Crystal record: LiBaAlF6 (P312)

The starting structure is a guess, made by putting other elements into a known structure and scaling its cell.

Method
We optimised the atoms and lattice with plane-wave r2SCAN in VASP, keeping the symmetry. We then ran the hybrid HSE06 (Quantum ESPRESSO) on the result. For comparison we relaxed it with PBEsol (VASP).

Computing times, on virtual CPUs of a shared Intel Xeon server
Method | k-points | One run
r2SCAN (VASP) | 6×6×5 | not given
PBEsol (VASP) | 6×6×5 | not given
SCAN+rVV10 (VASP) | 6×6×5 | not given
HSE06 (Quantum ESPRESSO) | 3×3×3 | 7.4 min on 8 CPUs
One run is the wall time to compute the 9-atom cell from scratch, at fixed geometry with those k-points, plus any analysis of its bands, orbitals and charges, which differs between methods.

Structure
The crystal is trigonal (P312). Its primitive cell in extended XYZ format, in Å:
9
Lattice="5.1204 0 0 -2.5602 4.4344 0 0 0 5.4975" pbc="T T T"
Li 0 0 0
F 1.693 0.279 4.449
F 4.033 1.327 4.449
F 1.955 2.829 4.449
F 3.165 2.829 1.049
F 3.427 0.279 1.049
F 1.088 1.327 1.049
Al 2.56 1.478 0
Ba 0 2.956 2.749

Ba has 6 F at 2.59 Å; Li has 6 F at 2.01 Å; Al has 6 F at 1.81 Å.

Properties
Band gap (eV): r2SCAN gives 7.93, HSE06 gives 9.26, PBEsol gives 7.14
Formation energy (eV/atom): r2SCAN gives −3.886, PBEsol gives −3.601
Volume per atom (Å³): r2SCAN gives 13.87, PBEsol gives 13.87
Mean static permittivity: PBEsol gives 8.0
Bulk modulus (GPa): PBEsol gives 58
Harmonic-mean electron mass (m_e): r2SCAN gives 0.612, PBEsol gives 0.572

In r2SCAN the gap is indirect; the valence edge is mainly F p.

Stability
At 0 K, PBEsol finds no imaginary vibration at the zone centre, though the machine-learned potential PET-MAD-S 1.6 finds it unstable, with imaginary vibration in a supercell of 72 atoms (down to 43i cm⁻¹).